Relaxed structures from a DFT study of Ru(acac)3 adsorbed on bare Ru(0001)

They can include metastable forms and reference structures, such as a clean host or a free molecule. Learned potentials proposed many of the starting structures, and made any amorphous part.

A slab (C15H21O6Ru101), relaxed in r2SCAN+rVV10 with the first 50 atoms held:
143
Lattice="13.485 0 0 -6.7425 11.6784 0 0 0 30" pbc="T T F"
Ru 0 1.557 5
Ru 2.697 1.557 5
Ru 5.394 1.557 5
Ru 8.091 1.557 5
Ru 10.788 1.557 5
Ru -1.349 3.893 5
Ru 1.349 3.893 5
Ru 4.045 3.893 5
Ru 6.742 3.893 5
Ru 9.44 3.893 5
Ru -2.697 6.229 5
Ru 0 6.229 5
Ru 2.697 6.229 5
Ru 5.394 6.229 5
Ru 8.091 6.229 5
Ru -4.045 8.564 5
Ru -1.349 8.564 5
Ru 1.349 8.564 5
Ru 4.045 8.564 5
Ru 6.742 8.564 5
Ru -5.394 10.9 5
Ru -2.697 10.9 5
Ru 0 10.9 5
Ru 2.697 10.9 5
Ru 5.394 10.9 5
Ru 1.349 0.779 7.126
Ru 4.045 0.779 7.126
Ru 6.742 0.779 7.126
Ru 9.44 0.779 7.126
Ru 12.136 0.779 7.126
Ru 0 3.114 7.126
Ru 2.697 3.114 7.126
Ru 5.394 3.114 7.126
Ru 8.091 3.114 7.126
Ru 10.788 3.114 7.126
Ru -1.349 5.45 7.126
Ru 1.349 5.45 7.126
Ru 4.045 5.45 7.126
Ru 6.742 5.45 7.126
Ru 9.44 5.45 7.126
Ru -2.697 7.786 7.126
Ru 0 7.786 7.126
Ru 2.697 7.786 7.126
Ru 5.394 7.786 7.126
Ru 8.091 7.786 7.126
Ru -4.045 10.121 7.126
Ru -1.349 10.121 7.126
Ru 1.349 10.121 7.126
Ru 4.045 10.121 7.126
Ru 6.742 10.121 7.126
Ru -0.004 1.569 9.239
Ru 2.704 1.561 9.249
Ru 10.785 1.558 9.248
Ru 1.346 3.901 9.243
Ru 9.438 3.88 9.246
Ru -2.691 6.226 9.248
Ru 8.089 6.219 9.245
Ru 4.057 8.558 9.235
Ru -5.398 10.901 9.237
Ru 5.382 10.899 9.238
Ru 5.382 1.553 9.252
Ru 8.084 1.561 9.252
Ru -1.353 3.896 9.256
Ru 4.048 3.9 9.253
Ru 6.736 3.887 9.255
Ru 0.005 6.233 9.253
Ru 2.702 6.23 9.255
Ru 5.394 6.25 9.272
Ru -4.026 8.572 9.255
Ru -1.333 8.563 9.257
Ru 1.344 8.565 9.253
Ru 6.739 8.566 9.254
Ru -2.697 10.9 9.266
Ru -0.01 10.897 9.267
Ru 2.684 10.898 9.261
Ru 9.421 0.729 11.29
Ru 1.337 0.836 11.269
Ru 4.042 0.818 11.295
Ru 6.742 0.789 11.302
Ru 12.128 0.781 11.269
Ru 0.041 3.104 11.283
Ru 2.701 3.135 11.302
Ru 5.381 3.109 11.31
Ru 8.041 3.087 11.288
Ru 4.037 5.448 11.309
Ru 6.727 5.412 11.284
Ru 9.422 5.406 11.299
Ru -1.324 5.468 11.341
Ru 1.383 5.453 11.298
Ru 8.116 7.726 11.308
Ru -2.64 7.77 11.301
Ru 0.045 7.787 11.302
Ru 2.723 7.784 11.303
Ru 1.354 10.11 11.301
Ru 4.005 10.137 11.289
Ru -4.078 10.204 11.346
Ru 10.789 3.061 11.387
Ru 5.466 7.774 11.43
Ru -1.369 10.115 11.376
Ru 6.67 10.196 11.378
H 10.609 2.198 12.985
O 9.517 5.147 13.332
O 7.891 7.569 13.331
O -4.79 10.397 13.335
C 10.643 4.494 13.402
C 6.582 8.017 13.448
C 7.324 10.543 13.426
C -1.566 5.19 13.525
Ru -3.835 8.671 13.459
C 6.382 9.46 13.477
O -2.074 9.84 13.551
H 0.825 0.975 13.834
C 10.595 3.063 13.81
H -0.723 4.558 13.795
H 6.151 0.357 13.921
H 5.421 9.753 13.892
H 0.109 7.931 14.029
H 0.392 10.589 14.02
H 12.672 0.353 14.122
C -1.492 6.515 14.064
C 0.251 0.115 14.201
H 5.925 6.136 14.249
H 9.641 2.853 14.293
O -2.484 7.258 14.252
H 11.445 2.775 14.427
H 0.642 6.29 14.446
C 5.82 7.2 14.465
H 4.758 7.452 14.455
C -0.386 11.153 14.546
C -0.163 7.013 14.568
C -1.627 10.334 14.657
H -6.23 11.642 15.256
H 6.232 7.396 15.464
O -4.164 8.856 15.477
H -0.02 11.48 15.518
H -0.278 7.288 15.621
C -2.217 10.172 15.911
C -3.397 9.497 16.257
H -1.703 10.663 16.726
C -3.845 9.509 17.693
H -4.85 9.93 17.751
H -3.91 8.48 18.053
H -3.175 10.077 18.334

A slab (C15H21O6Ru101), relaxed in r2SCAN+rVV10 with the first 50 atoms held:
143
Lattice="13.485 0 0 -6.7425 11.6784 0 0 0 30" pbc="T T F"
Ru 0 1.557 5
Ru 2.697 1.557 5
Ru 5.394 1.557 5
Ru 8.091 1.557 5
Ru 10.788 1.557 5
Ru -1.349 3.893 5
Ru 1.349 3.893 5
Ru 4.045 3.893 5
Ru 6.742 3.893 5
Ru 9.44 3.893 5
Ru -2.697 6.229 5
Ru 0 6.229 5
Ru 2.697 6.229 5
Ru 5.394 6.229 5
Ru 8.091 6.229 5
Ru -4.045 8.564 5
Ru -1.349 8.564 5
Ru 1.349 8.564 5
Ru 4.045 8.564 5
Ru 6.742 8.564 5
Ru -5.394 10.9 5
Ru -2.697 10.9 5
Ru 0 10.9 5
Ru 2.697 10.9 5
Ru 5.394 10.9 5
Ru 1.349 0.779 7.126
Ru 4.045 0.779 7.126
Ru 6.742 0.779 7.126
Ru 9.44 0.779 7.126
Ru 12.136 0.779 7.126
Ru 0 3.114 7.126
Ru 2.697 3.114 7.126
Ru 5.394 3.114 7.126
Ru 8.091 3.114 7.126
Ru 10.788 3.114 7.126
Ru -1.349 5.45 7.126
Ru 1.349 5.45 7.126
Ru 4.045 5.45 7.126
Ru 6.742 5.45 7.126
Ru 9.44 5.45 7.126
Ru -2.697 7.786 7.126
Ru 0 7.786 7.126
Ru 2.697 7.786 7.126
Ru 5.394 7.786 7.126
Ru 8.091 7.786 7.126
Ru -4.045 10.121 7.126
Ru -1.349 10.121 7.126
Ru 1.349 10.121 7.126
Ru 4.045 10.121 7.126
Ru 6.742 10.121 7.126
Ru 8.083 1.559 9.243
Ru -2.699 6.23 9.246
Ru 5.392 6.221 9.248
Ru 8.099 6.225 9.234
Ru -4.042 8.562 9.237
Ru 4.036 8.56 9.239
Ru 6.736 8.563 9.235
Ru -5.393 10.902 9.248
Ru -0.006 10.901 9.226
Ru 2.697 10.901 9.249
Ru -0.005 1.556 9.258
Ru 2.693 1.556 9.257
Ru 5.382 1.562 9.261
Ru 10.792 1.562 9.251
Ru -1.348 3.893 9.262
Ru 1.338 3.886 9.258
Ru 4.04 3.888 9.251
Ru 6.742 3.89 9.272
Ru 9.439 3.891 9.25
Ru -0.003 6.229 9.257
Ru 2.689 6.221 9.267
Ru -1.348 8.566 9.253
Ru 1.343 8.568 9.251
Ru -2.691 10.905 9.26
Ru 5.395 10.911 9.257
Ru 1.367 0.785 11.299
Ru 4.032 0.781 11.31
Ru 6.708 0.799 11.29
Ru 0.011 3.115 11.306
Ru 2.687 3.102 11.308
Ru 5.391 3.1 11.309
Ru 8.076 3.129 11.294
Ru 10.789 3.157 11.31
Ru 1.33 5.432 11.307
Ru 4.008 5.416 11.304
Ru 6.734 5.434 11.324
Ru -1.345 5.465 11.306
Ru 9.457 5.455 11.294
Ru 2.702 7.743 11.303
Ru 5.382 7.68 11.319
Ru -2.683 7.777 11.303
Ru -0.021 7.777 11.302
Ru 8.119 7.809 11.318
Ru 4.046 10.035 11.332
Ru -3.999 10.142 11.29
Ru -1.342 10.117 11.298
Ru 1.364 10.129 11.342
Ru 6.771 10.102 11.305
Ru 9.412 0.814 11.359
Ru 12.116 0.779 11.36
O 6.899 9.542 13.228
O 3.339 9.584 13.209
H 6.797 6.152 13.318
C 6.35 7.183 13.259
C 7.415 8.237 13.299
O 11.536 0.458 13.406
C 10.24 0.916 13.446
C 2.147 10.317 13.356
C 9.067 0.098 13.46
H 10.862 2.996 13.584
H 8.193 0.602 13.868
H 4.809 5.148 14.018
C 10.174 2.281 14.078
H 9.167 2.7 14.064
H 1.038 8.624 14.078
Ru 5.111 10.193 14.106
C 5.285 7.245 14.241
H -4.28 8.89 14.299
C 1.205 9.669 14.348
H 0.238 10.177 14.342
H 8.893 7.15 14.424
C 8.425 8.136 14.42
C 4.567 5.998 14.661
H 3.49 6.168 14.65
O 4.986 8.299 14.861
H 10.537 2.215 15.112
O 6.622 10.969 15.192
H 7.924 8.305 15.383
H 1.636 9.709 15.353
O 3.825 10.705 15.546
H 4.857 5.762 15.689
H 1.385 1.409 15.753
C 13.237 0.119 16.144
C 4.066 11.51 16.514
C 1.033 0.774 16.569
H 1.797 0.012 16.731
C 12.035 0.424 16.799
H 8.804 0.504 16.755
C 9.613 0.111 17.376
H 0.911 1.376 17.467
H 12.078 1.109 17.633
H 2.512 10.855 17.813
H 9.837 0.817 18.171

A slab (C15H21O6Ru101), relaxed in rev-vdW-DF2 with the first 50 atoms held:
143
Lattice="13.5565 0 0 -6.7782 11.7403 0 0 0 30.159" pbc="T T F"
Ru 0 1.565 5.027
Ru 2.711 1.565 5.027
Ru 5.423 1.565 5.027
Ru 8.134 1.565 5.027
Ru 10.845 1.565 5.027
Ru -1.356 3.914 5.027
Ru 1.356 3.914 5.027
Ru 4.066 3.914 5.027
Ru 6.778 3.914 5.027
Ru 9.49 3.914 5.027
Ru -2.711 6.262 5.027
Ru 0 6.262 5.027
Ru 2.711 6.262 5.027
Ru 5.423 6.262 5.027
Ru 8.134 6.262 5.027
Ru -4.066 8.609 5.027
Ru -1.356 8.609 5.027
Ru 1.356 8.609 5.027
Ru 4.066 8.609 5.027
Ru 6.778 8.609 5.027
Ru -5.423 10.958 5.027
Ru -2.711 10.958 5.027
Ru 0 10.958 5.027
Ru 2.711 10.958 5.027
Ru 5.423 10.958 5.027
Ru 1.356 0.783 7.164
Ru 4.066 0.783 7.164
Ru 6.778 0.783 7.164
Ru 9.49 0.783 7.164
Ru 12.2 0.783 7.164
Ru 0 3.131 7.164
Ru 2.711 3.131 7.164
Ru 5.423 3.131 7.164
Ru 8.134 3.131 7.164
Ru 10.845 3.131 7.164
Ru -1.356 5.479 7.164
Ru 1.356 5.479 7.164
Ru 4.066 5.479 7.164
Ru 6.778 5.479 7.164
Ru 9.49 5.479 7.164
Ru -2.711 7.827 7.164
Ru 0 7.827 7.164
Ru 2.711 7.827 7.164
Ru 5.423 7.827 7.164
Ru 8.134 7.827 7.164
Ru -4.066 10.175 7.164
Ru -1.356 10.175 7.164
Ru 1.356 10.175 7.164
Ru 4.066 10.175 7.164
Ru 6.778 10.175 7.164
Ru -0.004 1.577 9.285
Ru 2.718 1.569 9.296
Ru 5.41 1.561 9.299
Ru 8.126 1.569 9.297
Ru 10.842 1.567 9.295
Ru -1.361 3.917 9.307
Ru 1.352 3.921 9.291
Ru 4.069 3.921 9.301
Ru 6.772 3.909 9.302
Ru 9.488 3.901 9.296
Ru -2.706 6.26 9.295
Ru 0.005 6.267 9.3
Ru 2.716 6.263 9.303
Ru 5.422 6.282 9.318
Ru 8.131 6.254 9.294
Ru -4.048 8.617 9.3
Ru -1.34 8.608 9.302
Ru 1.351 8.609 9.3
Ru 4.078 8.604 9.286
Ru 6.776 8.612 9.305
Ru -5.427 10.959 9.287
Ru -2.713 10.957 9.317
Ru -0.012 10.955 9.317
Ru 2.699 10.956 9.308
Ru 5.411 10.957 9.287
Ru 1.345 0.843 11.328
Ru 12.194 0.786 11.331
Ru 0.04 3.119 11.345
Ru 8.082 3.102 11.348
Ru 6.759 5.439 11.344
Ru 9.469 0.735 11.351
Ru 4.061 0.822 11.357
Ru 6.777 0.793 11.361
Ru 5.41 3.124 11.37
Ru 2.714 3.15 11.362
Ru 9.471 5.436 11.36
Ru -1.331 5.5 11.402
Ru 1.387 5.482 11.36
Ru 4.059 5.478 11.37
Ru -2.657 7.813 11.359
Ru 0.042 7.83 11.36
Ru 2.733 7.826 11.365
Ru 8.161 7.767 11.372
Ru -1.373 10.165 11.438
Ru 1.359 10.162 11.362
Ru 4.027 10.19 11.351
Ru -4.098 10.25 11.408
Ru 6.708 10.253 11.441
Ru 10.847 3.081 11.451
Ru 5.497 7.816 11.49
H 10.653 2.198 13.055
O 9.554 5.158 13.392
O 7.918 7.597 13.393
O -4.806 10.433 13.402
C 10.693 4.503 13.458
C 6.603 8.06 13.521
Ru -3.865 8.69 13.531
C 6.417 9.51 13.541
C 7.371 10.59 13.501
C -1.59 5.217 13.588
O -2.101 9.86 13.632
H 0.861 0.961 13.94
C 10.65 3.073 13.883
H -0.74 4.582 13.861
H 6.172 0.327 14.01
H 5.454 9.813 13.966
H 0.374 10.606 14.136
H 12.766 0.344 14.233
C -1.528 6.532 14.17
H 0.097 7.935 14.221
C 0.279 0.095 14.301
H 9.692 2.863 14.379
H 5.941 6.182 14.353
O -2.527 7.281 14.359
H 11.511 2.786 14.501
H 0.596 6.268 14.619
C 5.85 7.257 14.562
H 4.783 7.521 14.569
C -0.416 11.182 14.649
C -0.208 7.005 14.733
C -1.666 10.368 14.749
H -6.231 11.661 15.36
H 6.284 7.46 15.559
O -4.227 8.886 15.556
H -0.06 11.515 15.631
H -0.354 7.254 15.797
C -2.28 10.219 16
C -3.467 9.545 16.343
H -1.773 10.722 16.822
C -3.938 9.575 17.776
H -4.948 10.01 17.818
H -4.015 8.545 18.153
H -3.269 10.152 18.425

A slab (C15H21O6Ru101), relaxed in vdW-DF2 with the first 50 atoms held:
143
Lattice="13.9732 0 0 -6.9866 12.1011 0 0 0 31.086" pbc="T T F"
Ru 0 1.613 5.181
Ru 2.795 1.613 5.181
Ru 5.589 1.613 5.181
Ru 8.384 1.613 5.181
Ru 11.178 1.613 5.181
Ru -1.398 4.034 5.181
Ru 1.398 4.034 5.181
Ru 4.191 4.034 5.181
Ru 6.986 4.034 5.181
Ru 9.782 4.034 5.181
Ru -2.795 6.455 5.181
Ru 0 6.455 5.181
Ru 2.795 6.455 5.181
Ru 5.589 6.455 5.181
Ru 8.384 6.455 5.181
Ru -4.191 8.874 5.181
Ru -1.398 8.874 5.181
Ru 1.398 8.874 5.181
Ru 4.191 8.874 5.181
Ru 6.986 8.874 5.181
Ru -5.589 11.295 5.181
Ru -2.795 11.295 5.181
Ru 0 11.295 5.181
Ru 2.795 11.295 5.181
Ru 5.589 11.295 5.181
Ru 1.398 0.807 7.384
Ru 4.191 0.807 7.384
Ru 6.986 0.807 7.384
Ru 9.782 0.807 7.384
Ru 12.575 0.807 7.384
Ru 0 3.227 7.384
Ru 2.795 3.227 7.384
Ru 5.589 3.227 7.384
Ru 8.384 3.227 7.384
Ru 11.178 3.227 7.384
Ru -1.398 5.647 7.384
Ru 1.398 5.647 7.384
Ru 4.191 5.647 7.384
Ru 6.986 5.647 7.384
Ru 9.782 5.647 7.384
Ru -2.795 8.068 7.384
Ru 0 8.068 7.384
Ru 2.795 8.068 7.384
Ru 5.589 8.068 7.384
Ru 8.384 8.068 7.384
Ru -4.191 10.487 7.384
Ru -1.398 10.487 7.384
Ru 1.398 10.487 7.384
Ru 4.191 10.487 7.384
Ru 6.986 10.487 7.384
Ru -0.007 1.617 9.579
Ru 2.795 1.616 9.58
Ru 5.579 1.613 9.584
Ru 8.372 1.62 9.584
Ru 11.174 1.61 9.581
Ru -1.402 4.046 9.578
Ru 1.395 4.047 9.571
Ru 4.19 4.039 9.58
Ru 6.981 4.041 9.576
Ru 9.779 4.034 9.583
Ru 2.788 6.45 9.583
Ru 8.381 6.446 9.603
Ru -2.792 6.453 9.596
Ru -0.008 6.455 9.599
Ru 5.583 6.457 9.588
Ru -4.191 8.88 9.596
Ru -1.397 8.876 9.594
Ru 1.387 8.876 9.578
Ru 4.196 8.88 9.576
Ru 6.99 8.893 9.606
Ru -5.611 11.291 9.58
Ru -2.792 11.29 9.604
Ru 0.001 11.297 9.599
Ru 2.793 11.29 9.586
Ru 5.602 11.281 9.591
Ru 6.992 0.838 11.7
Ru 9.772 0.814 11.699
Ru 12.55 0.824 11.692
Ru 1.374 0.875 11.667
Ru 4.2 0.862 11.69
Ru 0.008 3.227 11.688
Ru 2.793 3.235 11.705
Ru 5.578 3.233 11.714
Ru 8.364 3.202 11.694
Ru 11.194 3.154 11.678
Ru 1.42 5.644 11.705
Ru 4.183 5.647 11.71
Ru 6.944 5.626 11.69
Ru 9.77 5.63 11.736
Ru 8.367 8.011 11.727
Ru -2.765 8.1 11.718
Ru 0.034 8.074 11.695
Ru 2.796 8.07 11.705
Ru 5.539 8.05 11.694
Ru 1.427 10.47 11.702
Ru 4.168 10.492 11.706
Ru -1.402 5.651 11.797
Ru -1.368 10.505 11.779
Ru -4.176 10.551 11.765
Ru 6.93 10.53 11.995
O -4.695 10.935 13.837
O 9.863 5.405 13.948
C -6.075 11.081 14.024
O 8.535 8.062 14.105
Ru -3.644 9.181 14.056
O -1.856 10.343 14.126
C -1.711 5.383 14.197
H 1.132 1.128 14.344
C 7.032 9.957 14.293
C 10.917 4.836 14.366
C 7.375 8.579 14.417
H 6.784 0.359 14.463
H -0.927 4.685 14.473
H 0.692 10.953 14.603
H 6.551 6.608 14.705
C -1.434 6.728 14.667
H 6.072 10.219 14.724
C 0.615 0.271 14.784
H 13.518 0.483 14.802
O -2.283 7.652 14.802
H 0.69 6.248 14.939
H 0.312 7.985 14.861
H 9.82 3.083 14.997
H 5.369 7.922 14.954
H 11.595 2.894 15.076
C 6.409 7.621 15.084
C -0.057 11.578 15.1
C 10.761 3.584 15.219
C -0.035 7.012 15.216
C -1.359 10.821 15.235
H 0.978 0.156 15.814
H 0.325 11.902 16.067
H 6.641 7.612 16.156
O -3.942 9.41 16.161
H 10.758 3.892 16.272
H -0.106 7.063 16.308
C -1.934 10.698 16.513
C -3.134 10.066 16.911
H -1.381 11.18 17.307
C -3.555 10.144 18.372
H -4.531 10.63 18.44
H -3.669 9.132 18.769
H -2.839 10.692 18.983
